Relaxed surfaces of InZr8 (Cmcm)

Miller indices refer to the conventional cell with roughly a = 9.6 Å, b = 16.6 Å, c = 5.2 Å. A slab's termination, or an adsorbate's site, needn't be the most stable one. Unless it was free, the lattice is the bulk crystal's, which may come from another functional.

A (130) slab (6 In and 48 Zr atoms), relaxed in r2SCAN+rVV10:
54
Lattice="5.1775 0 0 0 16.5816 0 0 0 27.9775" pbc="T T F"
Zr 3.883 3.843 7.549
Zr 1.294 1.63 7.692
Zr 1.294 6.95 7.734
Zr 3.883 9.069 7.692
Zr 1.294 12.834 7.695
In 3.883 14.697 7.698
Zr 3.883 0.976 9.112
Zr 1.294 9.885 9.135
Zr 3.883 11.677 9.148
Zr 1.294 4.35 9.166
Zr 1.294 15.655 9.239
Zr 3.883 6.231 9.305
Zr 1.294 12.714 10.654
In 1.294 1.705 10.797
Zr 3.883 3.559 10.773
Zr 3.883 9.014 10.835
Zr 3.883 14.541 10.785
Zr 1.294 7.139 10.889
Zr 3.883 0.795 12.286
Zr 1.294 10.032 12.321
Zr 3.883 11.853 12.283
Zr 1.294 4.423 12.425
Zr 1.294 15.488 12.392
In 3.883 6.268 12.473
Zr 1.294 12.685 13.895
Zr 1.294 1.672 13.971
Zr 1.294 7.17 14.009
Zr 3.883 9.082 13.969
Zr 3.883 14.58 14.006
Zr 3.883 3.568 14.082
In 1.294 9.985 15.505
Zr 3.883 0.765 15.586
Zr 3.883 11.829 15.552
Zr 1.294 4.399 15.694
Zr 3.883 6.22 15.656
Zr 1.294 15.458 15.691
Zr 1.294 7.238 17.142
Zr 3.883 9.114 17.089
Zr 1.294 1.712 17.193
Zr 1.294 12.694 17.204
In 3.883 14.548 17.18
Zr 3.883 3.538 17.324
Zr 3.883 0.597 18.738
Zr 1.294 10.021 18.673
Zr 1.294 4.576 18.829
Zr 3.883 6.367 18.842
Zr 3.883 11.903 18.811
Zr 1.294 15.276 18.866
Zr 3.883 9.303 20.243
In 1.294 1.556 20.279
Zr 3.883 3.419 20.283
Zr 1.294 7.184 20.286
Zr 3.883 14.623 20.286
Zr 1.294 12.409 20.429

A (110) slab (4 In and 32 Zr atoms), relaxed in r2SCAN+rVV10 with the first 12 atoms held:
36
Lattice="5.1775 0 0 0 9.6207 0 0 0 29.7828" pbc="T T F"
Zr 1.294 1.464 13.001
Zr 1.294 4.635 13.044
Zr 1.294 7.792 13.061
In 3.883 6.249 13.943
Zr 3.883 9.444 13.939
Zr 3.883 3.06 13.992
Zr 1.294 3.004 15.798
Zr 1.294 6.205 15.79
Zr 1.294 9.488 15.818
Zr 3.883 1.453 16.685
Zr 3.883 4.589 16.666
Zr 3.883 7.872 16.693
Zr 1.294 7.932 7.462
Zr 1.294 1.502 7.642
Zr 1.294 4.638 7.574
Zr 3.883 6.316 8.301
Zr 3.883 9.451 8.403
Zr 3.883 3.114 8.512
Zr 1.294 6.286 10.13
In 1.294 3.103 10.307
Zr 1.294 9.504 10.267
Zr 3.883 1.515 11.131
Zr 3.883 4.717 11.133
Zr 3.883 7.854 11.179
Zr 1.294 1.396 18.539
Zr 1.294 4.675 18.527
In 1.294 7.841 18.52
Zr 3.883 3.058 19.422
Zr 3.883 9.421 19.445
Zr 3.883 6.32 19.457
Zr 1.294 2.948 21.245
Zr 1.294 6.305 21.282
Zr 1.294 9.411 21.276
Zr 3.883 4.698 22.131
In 3.883 1.391 22.168
Zr 3.883 7.744 22.298

A (001) slab (4 In and 32 Zr atoms), relaxed in r2SCAN+rVV10:
36
Lattice="9.5496 0 0 4.7748 8.3522 0 0 0 22.7663" pbc="T T F"
Zr 9.55 7.365 7.32
In 4.775 4.584 7.37
Zr 3.197 1.804 7.612
Zr 6.353 1.804 7.612
Zr 6.369 7.398 7.639
Zr 12.73 7.398 7.639
Zr 9.55 1.947 7.657
Zr 8.002 4.608 7.664
Zr 11.097 4.608 7.664
Zr 4.775 0.811 9.999
Zr 3.183 3.64 10.022
Zr 6.366 3.64 10.022
Zr 4.775 6.36 9.982
Zr 8.031 6.514 9.97
Zr 11.068 6.514 9.97
Zr 1.552 0.95 10.087
Zr 7.997 0.95 10.087
In 9.55 3.719 10.208
In 4.775 4.633 12.558
Zr 7.958 4.712 12.744
Zr 11.141 4.712 12.744
Zr 6.327 7.402 12.68
Zr 12.772 7.402 12.68
Zr 3.256 1.839 12.796
Zr 6.293 1.839 12.796
Zr 9.55 1.993 12.784
Zr 9.55 7.541 12.768
Zr 1.594 0.955 15.127
Zr 7.955 0.955 15.127
Zr 3.228 3.745 15.102
Zr 6.322 3.745 15.102
Zr 4.775 6.406 15.109
Zr 7.972 6.548 15.155
Zr 11.127 6.548 15.155
Zr 4.775 0.987 15.446
In 9.55 3.768 15.397
